Relaxed point defects in Sb2Zn4O9 (P-3c1)

Each is one defect in a periodic cell, named by the atoms that it adds and removes. Nearby atoms may have rearranged, and its site needn't be the most stable one. Unless it was free, the lattice is the bulk crystal's, which may come from another functional.

One O vacancy (O71Sb16Zn32, charge +2), loosely relaxed in r2SCAN:
119
Lattice="10.4114 0 0 5.2057 9.0165 0 0 0 13.9951" pbc="T T T"
Zn 10.308 3.194 0.092
Zn 12.994 7.464 0.235
Zn 5.205 3.006 0.287
Zn 7.825 7.533 0.279
O 8.655 0.083 1.186
O 3.414 0.165 1.223
O 6.196 1.454 1.189
O 3.274 2.844 1.193
O 8.619 2.919 1.183
O 6.059 4.619 1.194
O 11.228 4.593 1.185
O 3.578 5.931 1.218
O 8.787 5.968 1.179
O 5.978 7.408 1.18
O 11.174 7.429 1.178
Sb 7.828 4.502 2.004
Sb 12.974 4.47 2.006
Sb 10.414 9.009 2.003
Sb 5.065 8.771 2.143
Zn 7.778 1.513 2.661
Zn 5.201 5.843 2.694
Zn 10.403 6.01 2.657
Zn 2.707 1.49 2.792
O 1.455 0.011 3.406
O 9.67 1.223 3.451
O 4.524 1.28 3.504
O 7.077 3.229 3.482
O 12.237 3.165 3.474
O 4.045 4.422 3.488
O 9.291 4.503 3.488
O 12.259 5.736 3.496
O 7.073 5.785 3.486
O 9.67 7.74 3.481
O 11.908 8.986 3.485
O 4.462 7.612 3.583
Zn 7.824 7.495 4.347
Zn 5.232 2.994 4.392
Zn 10.398 3.008 4.351
Zn 12.971 7.463 4.39
Sb 2.595 4.476 4.995
Sb 7.819 4.504 4.983
Sb 10.427 9.004 4.988
Sb 15.613 9.012 5.056
O 5.986 1.566 5.805
O 11.2 1.585 5.774
O 3.583 3.026 5.798
O 8.799 3.028 5.774
O 6.061 4.384 5.787
O 11.254 4.366 5.8
O 8.587 6.084 5.792
O 13.785 6.061 5.8
O 11.395 7.542 5.801
O 6.214 7.553 5.781
O 8.649 8.897 5.761
O 13.853 8.895 5.804
Zn 2.617 1.495 6.73
Zn 7.806 1.508 6.726
Zn 5.207 5.998 6.72
Zn 10.414 6 6.716
Zn 5.208 3.005 7.304
Zn 10.417 3.009 7.306
Zn 7.819 7.515 7.298
Zn 13.019 7.508 7.323
O 1.757 0.125 8.201
O 6.973 0.124 8.196
O 4.225 1.458 8.19
O 9.446 1.462 8.205
O 1.837 2.927 8.205
O 7.044 2.932 8.184
O 4.365 4.631 8.197
O 9.565 4.633 8.188
O 6.819 5.976 8.182
O 12.036 5.967 8.199
O 4.448 7.449 8.215
O 9.646 7.444 8.187
Sb 0.012 0.012 9.035
Sb 5.214 0.004 8.996
Sb 2.612 4.512 9.007
Sb 7.807 4.519 8.987
Zn 7.812 1.512 9.648
Zn 10.412 6.017 9.648
Zn 2.616 1.511 9.651
Zn 5.214 6.03 9.658
O 3.735 0.014 10.501
O 8.948 0.03 10.529
O 0.754 1.294 10.528
O 5.955 1.286 10.482
O 3.341 3.234 10.509
O 8.541 3.24 10.487
O 6.323 4.52 10.484
O 11.545 4.522 10.493
O 3.353 5.793 10.503
O 8.538 5.805 10.468
O 11.158 7.739 10.491
O 5.964 7.762 10.537
Zn 10.409 3.025 11.23
Zn 5.212 3.015 11.312
Zn 7.827 7.529 11.32
Zn 13.031 7.518 11.306
Sb 7.793 4.543 11.949
Sb 5.236 0.008 11.956
Sb 10.419 0.023 12.012
Sb 13.011 4.519 11.976
O 9.57 4.465 12.717
O 4.504 1.602 12.781
O 6.844 3.086 12.794
O 12.018 3.058 12.807
O 4.339 4.374 12.825
O 7.037 6.125 12.782
O 12.232 6.093 12.795
O 9.412 7.611 12.794
O 14.641 7.569 12.809
O 12.185 8.898 12.792
O 9.678 1.599 12.891
O 6.925 8.981 12.929
Zn 2.716 1.557 13.587
Zn 7.789 1.523 13.671
Zn 5.204 6.001 13.67
Zn 10.392 6.075 13.678

One O vacancy (O71Sb16Zn32, charge +1, atomic moments summing to 0.7 μB), loosely relaxed in r2SCAN:
119
Lattice="10.4114 0 0 5.2057 9.0165 0 0 0 13.9951" pbc="T T T"
Zn 10.31 3.165 0.121
Zn 5.2 2.999 0.288
Zn 7.8 7.509 0.306
Zn 12.996 7.475 0.278
O 3.404 0.149 1.226
O 8.578 0.079 1.214
O 6.164 1.454 1.194
O 3.273 2.833 1.202
O 8.61 2.915 1.191
O 6.049 4.593 1.2
O 11.229 4.581 1.192
O 3.56 5.917 1.188
O 8.782 5.947 1.184
O 5.969 7.343 1.199
O 11.153 7.422 1.185
Sb 7.806 4.488 2.013
Sb 12.983 4.469 2.004
Sb 5.178 8.964 1.974
Sb 10.401 9.005 2.008
Zn 7.806 1.484 2.677
Zn 5.192 5.967 2.663
Zn 10.399 6.005 2.662
Zn 2.687 1.482 2.803
O 1.513 0.019 3.489
O 4.513 1.278 3.512
O 9.678 1.298 3.496
O 1.846 3.189 3.485
O 7.082 3.213 3.496
O 4.064 4.464 3.476
O 9.285 4.508 3.496
O 7.065 5.774 3.494
O 12.268 5.758 3.485
O 4.487 7.74 3.47
O 9.667 7.736 3.491
O 11.892 8.987 3.488
Zn 7.809 7.503 4.344
Zn 13.025 7.497 4.332
Zn 5.227 3.002 4.362
Zn 10.4 3.008 4.357
Sb 0.009 0.013 4.966
Sb 2.606 4.498 4.983
Sb 7.813 4.507 4.986
Sb 10.433 9.001 4.992
O 5.991 1.568 5.803
O 11.193 1.579 5.804
O 3.586 3.038 5.791
O 8.794 3.05 5.803
O 6.055 4.382 5.792
O 11.266 4.38 5.795
O 8.583 6.088 5.796
O 13.802 6.083 5.773
O 11.407 7.537 5.796
O 6.188 7.563 5.779
O 8.67 8.895 5.792
O 13.874 8.889 5.784
Zn 2.609 1.495 6.715
Zn 7.82 1.497 6.706
Zn 5.213 6.014 6.705
Zn 10.415 6.004 6.708
Zn 5.209 3.003 7.288
Zn 10.421 3.001 7.288
Zn 7.811 7.518 7.28
Zn 13.027 7.511 7.281
O 1.76 0.12 8.211
O 6.972 0.116 8.191
O 4.227 1.459 8.193
O 9.44 1.46 8.209
O 1.837 2.929 8.209
O 7.041 2.928 8.188
O 4.363 4.63 8.194
O 9.572 4.627 8.194
O 6.824 5.974 8.186
O 12.044 5.967 8.195
O 4.442 7.441 8.219
O 9.643 7.436 8.188
Sb 0.009 0.006 9.031
Sb 2.614 4.514 9.012
Sb 7.81 4.513 8.989
Sb 10.419 9.015 8.994
Zn 2.615 1.507 9.649
Zn 7.809 1.504 9.643
Zn 10.413 6.013 9.643
Zn 5.214 6.024 9.656
O 3.731 0.003 10.498
O 8.946 0.023 10.526
O 0.752 1.291 10.527
O 5.95 1.278 10.48
O 3.34 3.23 10.511
O 8.543 3.23 10.489
O 6.325 4.51 10.483
O 11.544 4.518 10.499
O 3.352 5.79 10.51
O 8.541 5.791 10.474
O 11.157 7.733 10.488
O 5.962 7.756 10.535
Zn 5.212 3.007 11.321
Zn 10.409 3.02 11.25
Zn 7.824 7.511 11.33
Zn 13.028 7.518 11.331
Sb 10.416 0.019 12.011
Sb 7.792 4.522 11.957
Sb 13.012 4.513 11.987
Sb 10.432 9.014 11.958
O 9.569 4.448 12.73
O 4.485 1.591 12.777
O 12.022 3.046 12.815
O 6.846 3.057 12.791
O 4.345 4.369 12.823
O 7.034 6.105 12.778
O 12.229 6.086 12.803
O 9.406 7.598 12.794
O 14.64 7.569 12.811
O 12.17 8.887 12.79
O 9.671 1.593 12.885
O 6.924 8.961 12.92
Zn 2.704 1.532 13.623
Zn 7.788 1.489 13.719
Zn 5.206 6 13.7
Zn 10.388 6.065 13.693

One Zn vacancy (O72Sb16Zn31, charge -2), loosely relaxed in r2SCAN:
119
Lattice="10.4114 0 0 5.2057 9.0165 0 0 0 13.9951" pbc="T T T"
Zn 5.214 3.006 0.297
Zn 10.412 3.005 0.341
Zn 7.804 7.52 0.297
Zn 13.011 7.506 0.297
O 3.455 0.124 1.197
O 8.653 0.113 1.168
O 0.983 1.436 1.172
O 6.188 1.454 1.195
O 3.386 2.928 1.168
O 8.561 2.94 1.172
O 6.066 4.63 1.188
O 11.281 4.641 1.172
O 3.579 5.957 1.188
O 8.785 5.975 1.167
O 5.973 7.446 1.188
O 11.18 7.438 1.197
Sb 5.206 0 2.017
Sb 10.395 -0.001 2.027
Sb 2.614 4.493 2.027
Sb 7.818 4.524 2.028
Zn 2.572 1.524 2.704
Zn 7.846 1.52 2.694
Zn 5.207 6.012 2.692
Zn 10.41 5.972 2.699
O 1.497 0.001 3.494
O 9.666 1.228 3.459
O 4.472 1.286 3.495
O 1.914 3.248 3.458
O 7.063 3.211 3.493
O 4.094 4.532 3.497
O 9.247 4.541 3.458
O 7.043 5.787 3.497
O 12.266 5.803 3.493
O 4.481 7.714 3.497
O 9.666 7.738 3.495
O 11.893 9.01 3.495
Zn 5.202 3.048 4.342
Zn 7.777 7.488 4.343
Zn 13.053 7.498 4.342
Sb 5.207 0 4.972
Sb 10.419 0.103 4.969
Sb 7.896 4.452 4.967
Sb 12.923 4.462 4.968
O 5.958 1.576 5.804
O 3.582 3.056 5.792
O 6.099 4.386 5.78
O 8.578 6.082 5.792
O 13.764 6.052 5.779
O 6.168 7.596 5.78
O 11.401 7.577 5.804
O 8.673 8.881 5.804
O 13.871 8.896 5.793
O 11.244 1.514 5.935
O 8.704 3.031 5.933
O 11.29 4.473 5.935
Zn 5.206 6.011 6.601
Zn 2.64 1.493 6.716
Zn 7.784 1.477 6.716
Zn 10.403 6.047 6.716
Zn 10.412 3.005 7.073
Zn 5.212 3.03 7.257
Zn 7.784 7.504 7.257
Zn 13.035 7.495 7.257
O 6.961 0.109 8.194
O 4.234 1.463 8.194
O 9.426 1.467 8.217
O 1.825 2.919 8.216
O 4.349 4.636 8.187
O 9.574 4.627 8.215
O 6.825 5.954 8.188
O 4.446 7.439 8.187
O 9.631 7.44 8.194
O 1.787 0.087 8.253
O 6.993 2.915 8.254
O 12.046 6.01 8.254
Sb 0.004 0.009 8.997
Sb 7.817 4.499 8.998
Sb 13.005 4.505 8.997
Sb 10.412 9.015 9.005
Zn 2.596 1.51 9.65
Zn 7.82 1.504 9.65
Zn 5.207 6.01 9.613
Zn 10.409 5.999 9.65
O 3.729 0.004 10.495
O 5.949 1.276 10.496
O 11.147 1.277 10.507
O 3.35 3.226 10.498
O 8.549 3.231 10.507
O 6.334 4.518 10.497
O 11.541 4.504 10.507
O 3.35 5.78 10.498
O 8.546 5.794 10.498
O 5.936 7.732 10.497
O 11.147 7.734 10.495
O 14.135 9.009 10.498
Zn 5.212 3.009 11.331
Zn 10.413 3.004 11.349
Zn 7.802 7.516 11.331
Zn 13.016 7.505 11.331
Sb 2.609 4.506 11.981
Sb 7.809 4.512 11.981
Sb 5.203 9.012 11.981
Sb 10.412 9.015 11.979
O 4.432 1.576 12.79
O 9.639 1.576 12.792
O 6.825 3.046 12.784
O 12.036 3.049 12.792
O 4.364 4.39 12.791
O 9.562 4.388 12.793
O 7.03 6.089 12.79
O 12.242 6.091 12.784
O 14.638 7.55 12.792
O 9.434 7.556 12.791
O 6.965 8.892 12.785
O 12.166 8.897 12.791
Zn 2.601 1.505 13.729
Zn 7.813 1.504 13.725
Zn 5.207 6.01 13.731
Zn 10.412 6.007 13.727

One Zn vacancy (O72Sb16Zn31, charge -1, atomic moments summing to 0.9 μB), loosely relaxed in r2SCAN:
119
Lattice="10.4114 0 0 5.2057 9.0165 0 0 0 13.9951" pbc="T T T"
Zn 5.216 3.005 0.29
Zn 10.412 3.004 0.335
Zn 7.805 7.52 0.291
Zn 13.01 7.506 0.29
O 3.455 0.121 1.197
O 8.652 0.108 1.17
O 0.985 1.437 1.175
O 6.191 1.456 1.198
O 3.39 2.927 1.172
O 8.564 2.936 1.177
O 6.064 4.627 1.192
O 11.279 4.639 1.174
O 3.582 5.96 1.194
O 8.786 5.976 1.17
O 5.976 7.442 1.196
O 11.182 7.434 1.201
Sb 5.208 0 2.012
Sb 10.395 0.001 2.024
Sb 2.612 4.492 2.019
Sb 7.819 4.523 2.022
Zn 2.576 1.519 2.692
Zn 7.843 1.516 2.691
Zn 5.207 6.01 2.683
Zn 10.409 5.975 2.688
O 1.496 0.004 3.499
O 9.664 1.228 3.462
O 4.474 1.284 3.498
O 1.919 3.245 3.46
O 7.069 3.211 3.501
O 4.095 4.531 3.499
O 9.248 4.543 3.461
O 7.044 5.786 3.501
O 12.264 5.798 3.5
O 4.482 7.713 3.501
O 9.667 7.736 3.497
O 11.893 9.008 3.497
Zn 5.207 3.043 4.342
Zn 7.782 7.491 4.34
Zn 13.053 7.498 4.34
Sb 10.419 0.101 4.964
Sb 7.893 4.456 4.965
Sb 12.928 4.46 4.964
Sb 10.416 9.015 4.971
O 5.961 1.575 5.807
O 3.58 3.052 5.792
O 6.098 4.385 5.783
O 13.767 6.047 5.783
O 8.586 6.08 5.794
O 6.167 7.597 5.785
O 11.403 7.574 5.806
O 8.67 8.878 5.804
O 13.872 8.9 5.795
O 11.253 1.52 5.936
O 8.71 3.029 5.941
O 11.284 4.468 5.94
Zn 5.207 6.011 6.614
Zn 2.648 1.488 6.727
Zn 7.777 1.474 6.726
Zn 10.404 6.054 6.728
Zn 10.413 3.005 7.079
Zn 5.213 3.032 7.261
Zn 7.783 7.507 7.259
Zn 13.036 7.499 7.26
O 1.788 0.095 8.249
O 6.963 0.113 8.19
O 4.23 1.464 8.185
O 9.433 1.474 8.203
O 1.817 2.922 8.207
O 6.997 2.915 8.245
O 4.347 4.638 8.184
O 9.577 4.622 8.209
O 6.825 5.953 8.18
O 12.041 6.009 8.242
O 4.445 7.442 8.184
O 9.628 7.441 8.189
Sb 0.005 0.009 9.002
Sb 5.206 0 9.006
Sb 7.816 4.5 9.001
Sb 13.004 4.508 9.002
Zn 5.205 6.011 9.619
Zn 2.593 1.51 9.659
Zn 7.818 1.506 9.659
Zn 10.407 6.001 9.658
O 3.73 0.004 10.491
O 5.945 1.277 10.491
O 11.145 1.279 10.505
O 3.348 3.226 10.492
O 8.549 3.232 10.503
O 6.334 4.517 10.494
O 11.539 4.506 10.504
O 3.347 5.781 10.495
O 8.545 5.794 10.493
O 5.935 7.734 10.495
O 11.147 7.736 10.49
O 14.135 9.013 10.492
Zn 5.211 3.01 11.333
Zn 7.802 7.516 11.332
Zn 13.015 7.508 11.332
Zn 10.411 3.006 11.353
Sb 5.204 -0.001 11.982
Sb 2.606 4.506 11.983
Sb 7.808 4.51 11.982
Sb 15.614 9.013 11.984
O 4.43 1.579 12.789
O 9.637 1.577 12.792
O 6.823 3.045 12.783
O 12.035 3.049 12.792
O 4.362 4.391 12.79
O 9.561 4.388 12.793
O 7.029 6.089 12.79
O 12.241 6.093 12.785
O 14.636 7.549 12.79
O 9.432 7.555 12.788
O 6.964 8.892 12.786
O 12.164 8.897 12.789
Zn 2.6 1.504 13.725
Zn 7.811 1.502 13.725
Zn 5.206 6.01 13.727
Zn 10.41 6.007 13.724

One Sb vacancy (O72Sb15Zn32, charge -5), loosely relaxed in r2SCAN:
119
Lattice="10.4114 0 0 5.2057 9.0165 0 0 0 13.9951" pbc="T T T"
Zn 5.205 3.006 0.318
Zn 10.385 2.968 0.344
Zn 13.061 7.514 0.345
Zn 7.788 7.558 0.345
O 3.558 0.135 1.085
O 8.695 0.122 1.075
O 0.96 1.429 1.075
O 8.518 3.017 1.086
O 3.54 5.871 1.082
O 5.961 7.474 1.074
O 6.197 1.452 1.19
O 3.362 2.928 1.189
O 6.058 4.644 1.188
O 11.234 4.615 1.169
O 8.789 6 1.171
O 11.211 7.426 1.17
Sb 12.972 4.501 2.024
Sb 7.82 4.553 2.023
Sb 10.442 8.988 2.024
Sb 0 0.001 2.113
Zn 2.643 1.52 2.615
Zn 7.776 1.532 2.613
Zn 5.199 5.972 2.609
Zn 10.41 6.014 2.789
O 1.608 0.052 3.234
O 9.564 1.368 3.236
O 4.448 7.601 3.234
O 4.501 1.289 3.46
O 12.249 3.216 3.494
O 7.047 3.257 3.461
O 4.07 4.478 3.458
O 9.276 4.508 3.456
O 7.069 5.82 3.496
O 12.279 5.782 3.453
O 9.677 7.749 3.453
O 11.915 9.004 3.497
Zn 5.205 3.008 4.352
Zn 10.449 2.448 4.498
Zn 7.291 7.764 4.499
Zn 13.486 7.834 4.497
Sb 7.849 4.547 4.963
Sb 12.963 4.531 4.958
Sb 10.418 8.965 4.96
O 5.927 1.57 5.786
O 3.601 3.102 5.783
O 8.776 3.065 5.772
O 6.088 4.352 5.786
O 13.782 6.074 5.769
O 8.671 8.904 5.77
O 11.286 4.481 5.857
O 8.644 6.027 5.857
O 11.298 7.535 5.856
O 11.237 1.713 6.02
O 6.267 7.453 6.026
O 13.721 8.877 6.024
Zn 2.584 1.47 6.584
Zn 7.852 1.508 6.585
Zn 5.18 6.048 6.589
Zn 10.41 6.012 6.73
Zn 5.206 3.006 7.244
Zn 10.477 2.994 7.256
Zn 7.764 7.466 7.254
Zn 12.989 7.576 7.254
O 4.208 1.477 8.203
O 7.029 2.908 8.203
O 4.38 4.635 8.201
O 1.806 0.124 8.289
O 6.894 0.115 8.288
O 9.403 1.504 8.288
O 1.859 2.99 8.286
O 9.608 4.582 8.257
O 6.865 5.914 8.287
O 12.052 6.032 8.26
O 4.408 7.39 8.291
O 9.575 7.423 8.261
Sb 0 0 8.93
Sb 5.146 0.003 9.028
Sb 7.837 4.458 9.027
Sb 2.635 4.56 9.026
Zn 2.569 1.546 9.62
Zn 7.79 1.453 9.619
Zn 5.259 6.02 9.623
Zn 10.412 6.013 9.67
O 3.705 0.025 10.524
O 5.919 1.286 10.53
O 11.138 1.291 10.496
O 8.54 3.198 10.522
O 3.359 3.25 10.529
O 6.339 4.484 10.529
O 11.552 4.539 10.533
O 3.373 5.797 10.524
O 8.566 5.762 10.533
O 5.96 7.744 10.496
O 11.118 7.736 10.535
O 14.138 9.002 10.495
Zn 10.429 3.008 11.337
Zn 7.801 7.5 11.337
Zn 13.005 7.53 11.338
Zn 5.206 3.006 11.351
Sb 0.001 0.001 11.947
Sb 5.184 0.008 12.004
Sb 2.62 4.525 12.005
Sb 7.815 4.487 12.003
O 9.633 1.592 12.74
O 14.63 7.548 12.739
O 6.973 8.897 12.739
O 4.415 1.597 12.803
O 6.823 3.026 12.804
O 12.048 3.064 12.79
O 4.381 4.395 12.804
O 9.579 4.388 12.79
O 7.042 6.069 12.79
O 12.235 6.102 12.788
O 9.423 7.546 12.789
O 12.148 8.903 12.791
Zn 2.561 1.492 13.725
Zn 7.841 1.474 13.724
Zn 5.218 6.056 13.723
Zn 10.412 6.013 13.759

One Sb vacancy (O72Sb15Zn32, charge -4, atomic moments summing to 0.9 μB), loosely relaxed in r2SCAN:
119
Lattice="10.4114 0 0 5.2057 9.0165 0 0 0 13.9951" pbc="T T T"
Zn 5.206 3.007 0.317
Zn 10.391 2.971 0.348
Zn 13.061 7.518 0.346
Zn 7.786 7.555 0.349
O 3.554 0.134 1.089
O 8.695 0.122 1.089
O 0.962 1.433 1.089
O 8.524 3.014 1.092
O 3.545 5.879 1.091
O 5.962 7.475 1.088
O 6.195 1.451 1.198
O 3.364 2.932 1.199
O 6.062 4.643 1.195
O 11.236 4.622 1.185
O 8.794 5.998 1.184
O 11.21 7.423 1.182
Sb 7.824 4.547 2.03
Sb 12.978 4.509 2.028
Sb 10.437 8.988 2.027
Sb 10.413 0.005 2.129
Zn 2.634 1.522 2.607
Zn 7.78 1.528 2.606
Zn 5.206 5.981 2.603
Zn 10.411 6.012 2.77
O 1.606 0.062 3.257
O 9.556 1.36 3.264
O 4.462 7.602 3.265
O 4.498 1.288 3.471
O 12.243 3.229 3.501
O 7.05 3.256 3.47
O 4.07 4.484 3.472
O 9.288 4.496 3.472
O 7.079 5.821 3.503
O 12.288 5.802 3.471
O 9.668 7.745 3.467
O 11.913 8.997 3.507
Zn 5.207 3.008 4.348
Zn 10.429 2.549 4.439
Zn 13.404 7.762 4.429
Zn 7.332 7.738 4.468
Sb 7.847 4.545 4.962
Sb 12.971 4.533 4.961
Sb 10.405 8.969 4.957
O 5.938 1.559 5.794
O 3.588 3.09 5.789
O 8.77 3.065 5.788
O 6.087 4.35 5.79
O 13.783 6.08 5.787
O 8.664 8.901 5.785
O 11.283 4.466 5.855
O 8.636 6.044 5.851
O 11.344 7.552 5.852
O 11.215 1.741 5.973
O 6.276 7.426 6
O 13.702 8.868 5.971
Zn 2.57 1.476 6.6
Zn 7.832 1.518 6.625
Zn 5.189 6.021 6.621
Zn 10.413 6.018 6.728
Zn 5.203 3.003 7.251
Zn 10.452 2.999 7.266
Zn 7.767 7.478 7.264
Zn 13.01 7.548 7.274
O 4.211 1.469 8.195
O 7.03 2.912 8.204
O 4.372 4.633 8.198
O 9.598 4.59 8.244
O 12.05 6.017 8.25
O 9.59 7.426 8.241
O 1.789 0.129 8.261
O 6.916 0.117 8.263
O 9.403 1.483 8.261
O 1.855 2.971 8.266
O 6.853 5.922 8.276
O 4.414 7.405 8.271
Sb 0.002 0.001 8.961
Sb 5.163 0.002 9.023
Sb 2.627 4.544 9.029
Sb 7.831 4.468 9.03
Zn 2.579 1.532 9.63
Zn 7.797 1.466 9.637
Zn 5.246 6.019 9.637
Zn 10.412 6.012 9.678
O 3.71 0.018 10.511
O 5.925 1.285 10.515
O 11.141 1.288 10.494
O 3.358 3.243 10.519
O 8.544 3.202 10.515
O 6.338 4.488 10.523
O 11.549 4.53 10.522
O 3.369 5.797 10.514
O 8.563 5.767 10.524
O 5.957 7.744 10.495
O 11.128 7.738 10.518
O 14.141 9.007 10.497
Zn 10.428 3.009 11.345
Zn 7.805 7.501 11.344
Zn 13.007 7.527 11.344
Zn 5.207 3.006 11.352
Sb 0.002 0.002 11.965
Sb 5.187 0.008 11.996
Sb 2.621 4.525 11.998
Sb 7.815 4.488 12
O 9.635 1.595 12.744
O 14.63 7.547 12.743
O 6.978 8.897 12.742
O 4.418 1.597 12.797
O 6.824 3.027 12.8
O 12.048 3.065 12.79
O 4.381 4.395 12.8
O 9.579 4.39 12.786
O 7.044 6.071 12.79
O 12.234 6.101 12.784
O 9.427 7.546 12.784
O 12.149 8.903 12.788
Zn 2.563 1.495 13.725
Zn 7.84 1.474 13.725
Zn 5.221 6.055 13.724
Zn 10.412 6.013 13.75

One interstitial O atom (O73Sb16Zn32, charge -2), loosely relaxed in r2SCAN:
121
Lattice="10.4114 0 0 5.2057 9.0165 0 0 0 13.9951" pbc="T T T"
O 5.803 0.787 0.09
Zn 12.995 7.505 0.208
Zn 10.373 3.018 0.306
Zn 7.797 7.544 0.337
Zn 5.253 2.929 0.356
O 8.581 0.153 1.21
O 0.921 1.47 1.214
O 3.334 2.944 1.181
O 8.554 2.947 1.243
O 11.24 4.63 1.227
O 6.086 4.684 1.242
O 3.576 5.981 1.217
O 8.788 5.996 1.208
O 5.95 7.467 1.238
O 3.392 0.153 1.261
O 11.203 7.435 1.287
Sb 5.24 0.142 1.919
Sb 10.346 0.017 2.029
Sb 13.002 4.52 2.019
O 5.913 2.003 2.07
Sb 7.838 4.552 2.074
Zn 2.548 1.494 2.663
Zn 7.787 1.552 2.73
Zn 5.21 6.028 2.683
Zn 10.439 6.095 2.699
O 1.418 0.007 3.514
O 9.64 1.307 3.525
O 12.275 3.236 3.512
O 4.107 4.48 3.499
O 9.33 4.59 3.54
O 7.077 5.849 3.545
O 12.309 5.777 3.524
O 9.658 7.746 3.519
O 14.833 7.753 3.512
O 11.864 9.011 3.524
O 7.186 3.333 3.636
O 4.238 1.192 3.681
Zn 5.255 2.874 3.954
Zn 12.976 7.523 4.348
Zn 7.819 7.569 4.346
Zn 10.405 3.051 4.36
Sb 10.398 0.015 5.003
Sb 2.643 4.494 5.002
Sb 10.37 9.012 4.991
Sb 7.817 4.568 5.066
O 5.992 1.583 5.77
O 11.182 1.594 5.804
O 11.291 4.403 5.82
O 13.799 6.098 5.8
O 6.177 7.577 5.811
O 11.402 7.573 5.817
O 13.856 8.916 5.827
O 3.574 3.05 5.853
O 8.816 3.094 5.857
O 6.081 4.445 5.884
O 8.614 6.127 5.863
O 8.653 8.86 5.9
Zn 2.615 1.502 6.736
Zn 7.789 1.525 6.719
Zn 5.207 6.032 6.731
Zn 10.453 6.029 6.741
Zn 5.213 2.999 7.2
Zn 10.418 3.012 7.298
Zn 7.85 7.516 7.335
Zn 13.014 7.541 7.297
O 1.774 0.129 8.199
O 6.957 0.123 8.24
O 4.268 1.466 8.24
O 9.449 1.46 8.207
O 1.825 2.919 8.217
O 7.044 2.931 8.219
O 4.37 4.634 8.211
O 9.576 4.627 8.241
O 12.063 5.971 8.205
O 4.451 7.447 8.201
O 9.676 7.425 8.218
O 6.853 5.978 8.251
Sb 0.036 0.009 9.02
Sb 2.613 4.499 9.014
Sb 7.819 4.5 9.048
Sb 10.409 9.004 9.105
Zn 2.655 1.487 9.724
Zn 7.813 1.486 9.666
Zn 5.228 6.013 9.666
Zn 10.409 6.017 9.692
O 0.77 1.276 10.518
O 8.551 3.211 10.531
O 3.333 3.262 10.48
O 6.329 4.493 10.53
O 11.543 4.518 10.506
O 3.362 5.79 10.509
O 8.549 5.766 10.54
O 5.988 7.728 10.501
O 11.118 7.709 10.509
O 8.936 8.994 10.492
O 14.196 9.008 10.465
O 5.991 1.272 10.563
Zn 13.004 7.487 11.15
Zn 5.186 2.999 11.325
Zn 10.426 2.996 11.35
Zn 7.887 7.537 11.375
Sb 2.609 4.5 12.006
Sb 7.804 4.497 12.02
Sb 5.225 8.978 11.991
Sb 5.308 0.097 12.216
O 4.168 1.668 12.497
O 12.432 8.746 12.525
O 9.65 1.551 12.796
O 6.83 3.036 12.844
O 11.996 3.06 12.799
O 4.361 4.388 12.82
O 9.556 4.376 12.831
O 12.228 6.043 12.835
O 7.059 6.087 12.824
O 14.719 7.509 12.824
O 9.465 7.587 12.839
O 6.964 8.879 12.834
Zn 7.807 1.415 13.651
Zn 2.591 1.518 13.705
Zn 5.23 5.982 13.741
Zn 10.409 6.019 13.753
